Relaxed structures from a DFT study of B at the coincidence interface of Ir(111) with β-Si3N4(0001)

They can include metastable forms and reference structures, such as a clean host or a free molecule. Learned potentials proposed many of the starting structures, and made any amorphous part.

A slab (BIr125N96Si72), relaxed in r2SCAN with the first 67 atoms held:
294
Lattice="13.5935 0 0 -6.7967 11.7723 0 0 0 34.08" pbc="T T F"
N 4.512 0.007 15.265
N 11.263 1.143 15.309
N 2.021 1.412 15.267
N 6.974 1.462 15.267
Si 5.238 1.579 15.294
N 4.63 4.959 15.343
N 0.153 5.286 15.309
N 8.916 5.365 15.309
N -2.256 8.92 15.267
N 1.944 9.202 15.343
N 6.962 9.406 15.343
Si -1.286 10.365 15.294
Si -4.009 11.622 15.294
Si -1.24 2.526 15.41
Si 9.57 3.73 15.41
Si -1.59 5.539 15.41
Si 5.612 6.444 15.424
Si 2.74 7.608 15.424
Si 5.184 9.514 15.424
N 11.308 3.931 15.517
N 4.512 7.856 15.495
Si 10.638 0.276 16.682
Si 7.883 1.437 16.733
Si 1.588 2.211 16.733
N 4.718 2.366 16.71
N 2.419 3.825 16.675
Si 4.221 4.007 16.731
Si 1.216 5.178 16.682
Si 8.479 6.34 16.682
N 6.784 6.451 16.665
N 2.16 6.59 16.665
N -4.545 8.058 16.675
Si -2.731 8.146 16.733
Si 7.99 9.528 16.731
Si 1.325 10.032 16.731
N -0.345 10.422 16.71
N 4.593 10.525 16.665
N -4.431 10.778 16.71
N 2.068 11.683 16.675
N -0.155 2.509 16.801
N 9.012 2.798 16.801
N -2.118 6.487 16.801
Ir 4.514 1.592 18.641
Ir 10.074 1.666 18.585
Ir 0.295 3.995 18.585
Ir 9.963 6.134 18.585
Ir -3.658 10.989 18.641
Ir -0.913 10.986 18.641
Ir -0.835 1.588 18.661
Ir 8.554 3.848 18.661
Ir 7.115 6.255 18.73
Ir -0.98 6.359 18.661
Ir 1.825 6.401 18.73
Ir 4.596 10.91 18.73
Ir 11.308 3.931 18.84
Ir 3.032 3.961 18.783
Ir 5.827 3.951 18.783
Ir 8.624 8.521 18.783
Ir 0.473 8.669 18.783
Ir 7.236 10.947 18.783
Ir 1.879 11.084 18.783
Ir 1.815 1.53 18.889
Ir 7.179 1.582 18.889
Ir 4.49 6.31 18.857
Ir 3.184 8.647 18.857
Ir 5.862 8.61 18.857
Ir -2.255 8.682 18.889
Si 5.541 9.012 6.149
N 4.691 7.408 6.217
N -2.278 3.973 6.509
N -2.287 11.769 6.5
N 2.043 1.423 6.709
N 6.95 1.466 6.71
N 4.603 4.685 6.682
N 0.2 5.33 6.705
N 8.848 5.369 6.693
N -2.294 8.932 6.714
N 7.043 9.186 6.675
N 11.209 1.198 6.773
Si 2.8 0.027 6.935
Si -1.382 5.406 6.947
Si 5.476 6.011 6.861
Si -1.466 10.284 6.942
Si 5.366 1.461 6.955
Si 12.124 2.495 6.977
Si 9.616 3.985 6.953
Si 3.201 7.7 7.042
N 2.685 9.337 6.979
B 4.052 9.868 7.114
Si 8.007 9.237 8.029
N 8.995 0.084 8.089
Si 7.947 1.498 8.063
Si 1.526 2.291 8.06
N 2.244 3.904 8.079
Si 4.001 4.017 8.09
Si 1.207 5.324 8.052
Si 8.354 6.219 8.064
N 6.567 6.348 8.126
N -2.07 6.401 8.146
N 2.291 6.783 8.125
N 9.062 7.829 8.092
Si -2.789 8.037 8.057
N -0.184 10.315 8.098
N -4.513 10.692 8.126
Si 10.737 0.391 8.171
N 4.656 2.376 8.202
N -0.252 2.549 8.172
N 9.071 2.899 8.162
Si 1.611 10.226 8.175
N 4.538 10.529 8.285
N 4.485 7.889 9.384
N -2.278 3.965 9.547
N 7.006 9.334 9.526
Si 5.251 9.553 9.549
N -2.266 11.723 9.52
N 1.975 1.423 9.57
N 7.013 1.495 9.585
Si 5.248 1.59 9.641
Si 9.532 3.776 9.637
N 4.522 4.936 9.559
N 0.24 5.421 9.568
N 8.791 5.371 9.582
Si -1.528 5.584 9.622
Si 5.545 6.388 9.567
Si 2.713 7.692 9.621
N -2.247 8.845 9.564
N 1.969 9.293 9.618
Si -1.222 10.274 9.602
Si -4.071 11.583 9.595
N 11.294 1.131 9.656
Si -1.237 2.528 9.655
N 9.049 0.007 11.02
Si 10.815 0.198 11.045
Si 8.008 1.449 11.017
Si 1.532 2.31 11.01
N 4.736 2.486 11.029
N 9.039 2.898 11.047
N 2.252 3.931 11.009
Si 4.013 4.116 11.018
Si 1.213 5.363 11.015
Si 8.308 6.244 11.008
N -2.048 6.424 11.044
N 6.528 6.427 11.003
N 2.25 6.817 11.032
N 9.029 7.86 11.002
Si -2.8 8.037 11.009
Si 7.979 9.29 10.995
N -0.238 10.319 11.021
N 4.769 10.353 11.028
N -4.569 10.729 11.011
N -0.236 2.511 11.06
Si 1.526 10.166 11.061
N 4.509 0.005 12.415
N 2 1.438 12.442
N 7.011 1.462 12.446
N 0.212 5.394 12.449
N 8.787 5.367 12.448
N 4.511 7.861 12.447
N -2.279 8.888 12.439
N 6.999 9.309 12.449
N 11.333 1.045 12.475
Si 5.236 1.627 12.465
Si -1.243 2.498 12.507
Si 9.538 3.758 12.498
N 11.307 3.936 12.493
N 4.533 4.973 12.454
Si -1.556 5.555 12.495
Si 5.556 6.426 12.477
Si 2.753 7.667 12.496
N 2.012 9.28 12.477
Si 5.236 9.485 12.48
Si -1.25 10.338 12.456
Si -4.058 11.592 12.451
Si 10.819 0.19 13.91
Si 8.012 1.446 13.888
Si 1.52 2.318 13.885
N -0.251 2.49 13.934
N 4.743 2.501 13.877
N 9.039 2.9 13.928
N 2.253 3.941 13.919
Si 4.033 4.125 13.911
Si 1.199 5.371 13.9
Si 8.315 6.229 13.899
N -2.046 6.414 13.927
N 6.553 6.43 13.903
N 2.255 6.796 13.911
N 9.031 7.855 13.921
Si -2.792 8.032 13.885
Si 7.983 9.305 13.906
Si 1.518 10.141 13.923
N -0.243 10.333 13.87
N 4.728 10.338 13.91
N -4.561 10.732 13.871
N 2.253 11.771 13.927
Ir 11.317 0.819 20.841
Ir 0.403 5.487 20.843
Ir 8.613 5.475 20.842
Ir 0.422 0.786 20.996
Ir 3.198 0.764 20.95
Ir 5.829 0.762 20.951
Ir 8.602 0.817 21.022
Ir -0.931 3.137 21.005
Ir 1.762 3.138 21.02
Ir 4.486 3.136 20.956
Ir 9.948 3.147 21.005
Ir 7.238 3.155 20.995
Ir -2.279 5.496 21.005
Ir 3.114 5.493 20.972
Ir 5.866 5.467 20.986
Ir -3.623 7.824 21.02
Ir -0.918 7.839 20.997
Ir 7.252 7.819 20.972
Ir 1.772 7.87 20.984
Ir 4.512 7.851 21.019
Ir -4.985 10.185 20.954
Ir 0.444 10.231 20.955
Ir 3.17 10.242 20.974
Ir 5.898 10.216 20.986
Ir -2.286 10.257 20.953
Ir 1.791 -0.001 23.195
Ir 4.513 0.003 23.217
Ir 7.23 0.009 23.179
Ir 9.956 -0.001 23.189
Ir 0.423 2.351 23.202
Ir 3.149 2.353 23.18
Ir 5.869 2.362 23.196
Ir 8.591 2.371 23.204
Ir 11.303 2.352 23.188
Ir -0.917 4.709 23.185
Ir 1.794 4.721 23.189
Ir 4.5 4.707 23.186
Ir 7.222 4.724 23.196
Ir 9.948 4.72 23.186
Ir -2.273 7.059 23.204
Ir 0.449 7.068 23.196
Ir 3.142 7.075 23.193
Ir 5.87 7.053 23.193
Ir 8.583 7.062 23.19
Ir -3.638 9.418 23.178
Ir -0.92 9.42 23.195
Ir 1.795 9.435 23.186
Ir 4.526 9.426 23.194
Ir 7.243 9.414 23.186
Ir 5.867 11.762 23.195
Ir 1.791 1.57 25.412
Ir 4.506 1.572 25.39
Ir 7.228 1.578 25.413
Ir 9.952 1.58 25.393
Ir 12.666 1.571 25.403
Ir 0.428 3.928 25.392
Ir 3.143 3.927 25.395
Ir 5.871 3.93 25.4
Ir 8.589 3.933 25.403
Ir 11.309 3.928 25.404
Ir -0.921 6.281 25.403
Ir 1.788 6.281 25.404
Ir 4.511 6.282 25.403
Ir 7.235 6.278 25.404
Ir 9.953 6.277 25.393
Ir -2.279 8.637 25.412
Ir 0.436 8.636 25.401
Ir 3.154 8.639 25.401
Ir 5.874 8.635 25.402
Ir 8.598 8.629 25.395
Ir -3.638 10.987 25.39
Ir -0.924 10.998 25.39
Ir 1.798 11.001 25.396
Ir 4.514 10.998 25.404
Ir 7.23 10.991 25.4
Ir 0.437 0.785 27.582
Ir 3.156 0.786 27.575
Ir 5.87 0.786 27.576
Ir 8.591 0.794 27.575
Ir 11.305 0.786 27.575
Ir -0.929 3.146 27.576
Ir 1.787 3.139 27.573
Ir 4.513 3.145 27.56
Ir 7.228 3.143 27.579
Ir 9.953 3.146 27.577
Ir -2.284 5.491 27.577
Ir 0.439 5.494 27.576
Ir 3.15 5.498 27.569
Ir 5.871 5.494 27.576
Ir 8.591 5.501 27.576
Ir -3.638 7.849 27.573
Ir 7.232 7.848 27.569
Ir -0.926 7.855 27.579
Ir 1.79 7.852 27.575
Ir 4.513 7.852 27.576
Ir -5.006 10.206 27.56
Ir -2.284 10.209 27.578
Ir 0.437 10.204 27.56
Ir 3.155 10.208 27.569
Ir 5.876 10.21 27.575

A slab (BIr125N96Si72), relaxed in r2SCAN with the first 67 atoms held:
294
Lattice="13.5935 0 0 -6.7967 11.7723 0 0 0 34.08" pbc="T T F"
N 4.512 0.007 15.265
N 11.263 1.143 15.309
N 2.021 1.412 15.267
N 6.974 1.462 15.267
Si 5.238 1.579 15.294
N 4.63 4.959 15.343
N 0.153 5.286 15.309
N 8.916 5.365 15.309
N -2.256 8.92 15.267
N 1.944 9.202 15.343
N 6.962 9.406 15.343
Si -1.286 10.365 15.294
Si -4.009 11.622 15.294
Si -1.24 2.526 15.41
Si 9.57 3.73 15.41
Si -1.59 5.539 15.41
Si 5.612 6.444 15.424
Si 2.74 7.608 15.424
Si 5.184 9.514 15.424
N 11.308 3.931 15.517
N 4.512 7.856 15.495
Si 10.638 0.276 16.682
Si 7.883 1.437 16.733
Si 1.588 2.211 16.733
N 4.718 2.366 16.71
N 2.419 3.825 16.675
Si 4.221 4.007 16.731
Si 1.216 5.178 16.682
Si 8.479 6.34 16.682
N 6.784 6.451 16.665
N 2.16 6.59 16.665
N -4.545 8.058 16.675
Si -2.731 8.146 16.733
Si 7.99 9.528 16.731
Si 1.325 10.032 16.731
N -0.345 10.422 16.71
N 4.593 10.525 16.665
N -4.431 10.778 16.71
N 2.068 11.683 16.675
N -0.155 2.509 16.801
N 9.012 2.798 16.801
N -2.118 6.487 16.801
Ir 4.514 1.592 18.641
Ir 10.074 1.666 18.585
Ir 0.295 3.995 18.585
Ir 9.963 6.134 18.585
Ir -3.658 10.989 18.641
Ir -0.913 10.986 18.641
Ir -0.835 1.588 18.661
Ir 8.554 3.848 18.661
Ir 7.115 6.255 18.73
Ir -0.98 6.359 18.661
Ir 1.825 6.401 18.73
Ir 4.596 10.91 18.73
Ir 11.308 3.931 18.84
Ir 3.032 3.961 18.783
Ir 5.827 3.951 18.783
Ir 8.624 8.521 18.783
Ir 0.473 8.669 18.783
Ir 7.236 10.947 18.783
Ir 1.879 11.084 18.783
Ir 1.815 1.53 18.889
Ir 7.179 1.582 18.889
Ir 4.49 6.31 18.857
Ir 3.184 8.647 18.857
Ir 5.862 8.61 18.857
Ir -2.255 8.682 18.889
Si 11.795 2.464 6.151
N 10.829 4.003 6.218
N 4.505 7.863 6.518
N -2.251 11.754 6.49
N 11.202 1.075 6.683
N 6.991 1.417 6.684
N 4.56 5.021 6.714
N 8.508 5.439 6.684
N -2.32 8.929 6.696
N 2.055 9.284 6.718
N 6.968 9.286 6.714
N 2.197 1.465 6.764
Si 5.407 1.448 6.937
Si 9.228 4.024 6.861
Si 5.383 9.33 6.95
Si -1.458 10.26 6.931
Si 2.861 0.021 6.961
N -0.086 4.777 6.98
Si -1.762 5.148 7.038
Si 5.348 6.393 6.97
Si 2.809 7.891 6.956
B -0.313 3.328 7.116
Si 10.76 0.212 8.034
Si -2.829 8.06 8.044
N 9.014 0.002 8.091
Si 7.974 1.421 8.056
N 4.742 2.466 8.145
N 8.976 2.907 8.124
N 2.34 3.938 8.088
Si 4.089 4.14 8.066
Si 8.237 6.296 8.094
N -2.106 6.392 8.123
N 2.199 6.769 8.115
N 9.018 7.873 8.079
Si 7.978 9.301 8.063
Si 1.526 10.16 8.059
N 4.682 10.327 8.144
N -0.251 10.354 8.128
Si 1.735 2.277 8.162
Si 1.221 5.262 8.178
N 6.49 6.551 8.221
N -4.504 10.713 8.155
N 0.019 2.576 8.286
N -2.242 3.938 9.385
N 11.346 1.029 9.53
Si -1.184 2.443 9.549
N -2.259 11.757 9.516
N 2.097 1.424 9.645
N 7.021 1.465 9.572
Si 5.268 1.627 9.615
Si 9.521 3.772 9.567
N 4.551 4.953 9.592
N 0.234 5.421 9.619
N 8.77 5.384 9.561
Si -1.526 5.572 9.62
Si 2.682 7.688 9.623
N 4.455 7.869 9.55
N -2.261 8.848 9.557
N 1.957 9.288 9.571
N 7.002 9.343 9.578
Si 5.233 9.499 9.617
Si -1.23 10.296 9.6
Si -4.026 11.575 9.633
Si 5.515 6.431 9.663
N 9.058 0.012 11.001
Si 10.819 0.203 10.994
Si 8.018 1.445 10.997
Si 1.529 2.308 11.034
N -0.249 2.465 11.03
N 4.758 2.502 11.019
N 9.067 2.9 11.003
N 2.248 3.933 11.019
Si 4.018 4.117 11.027
Si 8.311 6.237 11.018
N -2.055 6.408 11.032
N 2.234 6.816 11.047
N 9.033 7.852 11.009
Si -2.8 8.035 11.004
Si 7.986 9.285 11.021
Si 1.534 10.165 11.019
N -0.238 10.319 11.016
N 4.741 10.351 11.037
N -4.551 10.716 11.031
Si 1.216 5.369 11.059
N 6.541 6.431 11.056
N 4.516 0.007 12.415
N 11.323 1.046 12.443
N 7.023 1.473 12.433
N 8.797 5.359 12.448
N -2.271 8.881 12.435
N 1.998 1.437 12.461
Si 5.247 1.63 12.455
Si -1.242 2.484 12.478
Si 9.547 3.751 12.475
N 11.314 3.93 12.453
N 4.528 4.977 12.466
N 0.205 5.388 12.47
Si -1.56 5.548 12.494
Si 5.556 6.427 12.509
Si 2.751 7.674 12.5
N 4.511 7.86 12.488
N 2.013 9.287 12.46
N 6.995 9.314 12.463
Si 5.228 9.485 12.495
Si -1.241 10.336 12.452
Si -4.049 11.593 12.464
N 9.049 0.001 13.921
Si 10.815 0.199 13.895
Si 8.014 1.449 13.883
Si 1.512 2.318 13.892
N -0.26 2.487 13.923
N 4.747 2.5 13.871
N 9.048 2.9 13.916
N 2.25 3.941 13.926
Si 4.032 4.121 13.915
Si 1.2 5.372 13.912
Si 8.321 6.225 13.9
N -2.051 6.409 13.924
N 6.562 6.425 13.92
N 2.25 6.799 13.914
N 9.032 7.853 13.919
Si -2.79 8.031 13.883
Si 7.984 9.304 13.913
Si 1.521 10.141 13.913
N -0.242 10.332 13.87
N 4.727 10.348 13.914
N -4.556 10.729 13.877
Ir 11.316 0.82 20.841
Ir 0.402 5.487 20.843
Ir 8.613 5.476 20.842
Ir 0.422 0.787 20.996
Ir 3.197 0.765 20.951
Ir 5.828 0.762 20.952
Ir 8.602 0.818 21.022
Ir -0.932 3.138 21.005
Ir 1.761 3.139 21.02
Ir 4.485 3.137 20.956
Ir 9.947 3.147 21.005
Ir 7.236 3.155 20.995
Ir -2.28 5.497 21.005
Ir 3.113 5.493 20.973
Ir 5.866 5.468 20.986
Ir -3.624 7.825 21.02
Ir -0.919 7.84 20.997
Ir 7.251 7.819 20.972
Ir 1.772 7.871 20.984
Ir 4.511 7.852 21.019
Ir -4.986 10.185 20.954
Ir 0.443 10.232 20.955
Ir 3.169 10.242 20.974
Ir 5.898 10.217 20.986
Ir -2.287 10.257 20.953
Ir 1.79 0 23.196
Ir 4.511 0.004 23.217
Ir 7.229 0.01 23.179
Ir 9.954 0 23.189
Ir 0.421 2.352 23.203
Ir 3.148 2.354 23.18
Ir 5.868 2.364 23.196
Ir 8.59 2.372 23.205
Ir 11.302 2.353 23.188
Ir -0.919 4.71 23.186
Ir 1.792 4.723 23.189
Ir 4.498 4.708 23.187
Ir 7.221 4.725 23.196
Ir 9.947 4.721 23.186
Ir -2.274 7.06 23.204
Ir 0.448 7.069 23.196
Ir 3.141 7.076 23.194
Ir 5.869 7.054 23.193
Ir 8.581 7.063 23.19
Ir -3.639 9.419 23.178
Ir -0.921 9.421 23.196
Ir 1.794 9.437 23.186
Ir 4.525 9.427 23.194
Ir 7.242 9.415 23.186
Ir 5.866 11.764 23.195
Ir 1.79 1.571 25.413
Ir 4.504 1.573 25.391
Ir 7.226 1.58 25.413
Ir 9.951 1.582 25.393
Ir 12.664 1.573 25.403
Ir 0.426 3.93 25.392
Ir 3.142 3.928 25.395
Ir 5.869 3.932 25.401
Ir 8.588 3.934 25.403
Ir 11.307 3.929 25.404
Ir -0.922 6.282 25.404
Ir 1.787 6.283 25.405
Ir 4.509 6.284 25.403
Ir 7.234 6.28 25.404
Ir 9.951 6.279 25.394
Ir -2.281 8.639 25.413
Ir 0.434 8.638 25.401
Ir 3.152 8.64 25.401
Ir 5.873 8.637 25.402
Ir 8.596 8.63 25.395
Ir -3.64 10.989 25.391
Ir -0.926 11 25.39
Ir 1.796 11.003 25.396
Ir 4.512 10.999 25.404
Ir 7.228 10.992 25.401
Ir 0.435 0.786 27.582
Ir 3.154 0.788 27.576
Ir 5.868 0.788 27.577
Ir 8.589 0.796 27.575
Ir 11.303 0.788 27.575
Ir -0.931 3.147 27.577
Ir 1.785 3.14 27.573
Ir 4.511 3.147 27.56
Ir 7.226 3.145 27.58
Ir 9.952 3.147 27.578
Ir -2.286 5.493 27.578
Ir 0.437 5.496 27.576
Ir 3.148 5.5 27.57
Ir 5.869 5.495 27.577
Ir 8.589 5.503 27.576
Ir 7.23 7.849 27.569
Ir -3.639 7.851 27.574
Ir -0.928 7.856 27.579
Ir 1.788 7.853 27.576
Ir 4.511 7.854 27.577
Ir -5.008 10.207 27.561
Ir -2.286 10.211 27.578
Ir 0.435 10.206 27.56
Ir 3.153 10.21 27.569
Ir 5.874 10.211 27.575
